Relaxed structures from a DFT study of CO adsorbed on Al-terminated Al3Ta(110)

They can include metastable forms and reference structures, such as a clean host or a free molecule. Learned potentials proposed many of the starting structures, and made any amorphous part.

A slab (Al66COTa18), relaxed in rev-vdW-DF2 with the first 48 atoms held:
86
Lattice="10.8783 0 0 -2.7196 12.8247 0 0 0 25" pbc="T T F"
Al 1.36 2.138 6
Al 4.079 2.138 6
Al 6.799 2.138 6
Al 9.518 2.138 6
Al -1.36 6.412 6
Al 1.36 6.412 6
Al 4.079 6.412 6
Al 6.799 6.412 6
Al -1.36 10.687 6
Al 1.36 10.687 6
Al 4.079 10.687 6
Al 6.799 10.687 6
Al 0 0 7.36
Ta 2.72 0 7.36
Al 5.439 0 7.36
Ta 8.159 0 7.36
Ta 0 4.275 7.36
Al 2.72 4.275 7.36
Ta 5.439 4.275 7.36
Al 8.159 4.275 7.36
Al 0 8.55 7.36
Ta 2.72 8.55 7.36
Al 5.439 8.55 7.36
Ta 8.159 8.55 7.36
Al 1.36 2.138 8.72
Al 4.079 2.138 8.72
Al 6.799 2.138 8.72
Al 9.518 2.138 8.72
Al -1.36 6.412 8.72
Al 1.36 6.412 8.72
Al 4.079 6.412 8.72
Al 6.799 6.412 8.72
Al -1.36 10.687 8.72
Al 1.36 10.687 8.72
Al 4.079 10.687 8.72
Al 6.799 10.687 8.72
Ta 0 0 10.079
Al 2.72 0 10.079
Ta 5.439 0 10.079
Al 8.159 0 10.079
Al 0 4.275 10.079
Ta 2.72 4.275 10.079
Al 5.439 4.275 10.079
Ta 8.159 4.275 10.079
Ta 0 8.55 10.079
Al 2.72 8.55 10.079
Ta 5.439 8.55 10.079
Al 8.159 8.55 10.079
Al 1.36 2.137 11.413
Al 4.08 2.141 11.423
Al 6.799 2.139 11.422
Al 9.517 2.136 11.413
Al 1.36 6.415 11.413
Al 4.079 6.411 11.422
Al 6.797 6.409 11.424
Al 9.517 6.412 11.413
Al -1.36 10.687 11.409
Al 1.358 10.683 11.407
Al 4.079 10.687 11.406
Al 6.801 10.692 11.408
Ta -0.001 4.275 12.793
Ta 2.715 8.557 12.772
Ta 8.163 8.561 12.776
Ta -0.004 12.813 12.776
Ta 5.443 12.818 12.773
Ta 5.436 4.275 12.948
Al 2.701 4.274 13.008
Al 8.173 4.275 13.012
Al -0.001 8.553 13.004
Al 5.439 8.588 12.979
Al -2.72 12.821 13.004
Al 2.72 12.787 12.979
Al -1.36 10.687 14.05
Al 4.066 2.036 14.068
Al 6.81 2.039 14.07
Al 1.353 2.126 14.057
Al 9.525 2.125 14.055
Al -1.354 6.424 14.056
Al 1.352 6.425 14.055
Al 4.067 6.513 14.068
Al 6.811 6.511 14.07
Al 1.357 10.685 14.052
Al 4.079 10.687 14.053
Al 6.801 10.69 14.052
C 5.402 4.276 15.025
O 5.383 4.276 16.204

A slab (Al66COTa18), relaxed in rev-vdW-DF2 with the first 48 atoms held:
86
Lattice="10.8783 0 0 -2.7196 12.8247 0 0 0 25" pbc="T T F"
Al 1.36 2.138 6
Al 4.079 2.138 6
Al 6.799 2.138 6
Al 9.518 2.138 6
Al -1.36 6.412 6
Al 1.36 6.412 6
Al 4.079 6.412 6
Al 6.799 6.412 6
Al -1.36 10.687 6
Al 1.36 10.687 6
Al 4.079 10.687 6
Al 6.799 10.687 6
Al 0 0 7.36
Ta 2.72 0 7.36
Al 5.439 0 7.36
Ta 8.159 0 7.36
Ta 0 4.275 7.36
Al 2.72 4.275 7.36
Ta 5.439 4.275 7.36
Al 8.159 4.275 7.36
Al 0 8.55 7.36
Ta 2.72 8.55 7.36
Al 5.439 8.55 7.36
Ta 8.159 8.55 7.36
Al 1.36 2.138 8.72
Al 4.079 2.138 8.72
Al 6.799 2.138 8.72
Al 9.518 2.138 8.72
Al -1.36 6.412 8.72
Al 1.36 6.412 8.72
Al 4.079 6.412 8.72
Al 6.799 6.412 8.72
Al -1.36 10.687 8.72
Al 1.36 10.687 8.72
Al 4.079 10.687 8.72
Al 6.799 10.687 8.72
Ta 0 0 10.079
Al 2.72 0 10.079
Ta 5.439 0 10.079
Al 8.159 0 10.079
Al 0 4.275 10.079
Ta 2.72 4.275 10.079
Al 5.439 4.275 10.079
Ta 8.159 4.275 10.079
Ta 0 8.55 10.079
Al 2.72 8.55 10.079
Ta 5.439 8.55 10.079
Al 8.159 8.55 10.079
Al 1.359 2.139 11.412
Al 4.079 2.133 11.412
Al 6.799 2.138 11.414
Al 9.519 2.139 11.412
Al -1.36 6.412 11.414
Al 1.36 6.416 11.412
Al 4.08 6.411 11.412
Al 6.798 6.411 11.412
Al -1.357 10.69 11.414
Al 1.36 10.687 11.412
Al 4.077 10.685 11.414
Al 6.799 10.687 11.411
Ta 2.712 -0.001 12.777
Ta 8.161 0.003 12.786
Ta -0.001 4.28 12.792
Ta 5.44 4.27 12.792
Ta 8.157 8.546 12.786
Ta 2.727 8.551 12.777
Al 10.876 0.004 13.001
Al 2.72 4.275 13.002
Al 8.159 4.275 12.999
Al 5.441 8.546 13
Al 0.004 8.557 13.023
Al 2.715 12.817 13.023
Al 1.365 2.131 14.048
Al 9.523 2.138 14.05
Al 4.074 6.419 14.048
Al 6.795 6.412 14.05
Al -1.372 10.703 14.046
Al 4.091 10.672 14.045
Al 4.077 2.133 14.051
Al 6.8 2.137 14.052
Al -1.361 6.413 14.052
Al 1.362 6.417 14.051
Al 1.359 10.687 14.127
Al 6.799 10.687 14.052
C 1.38 10.711 16.126
O 1.395 10.733 17.277
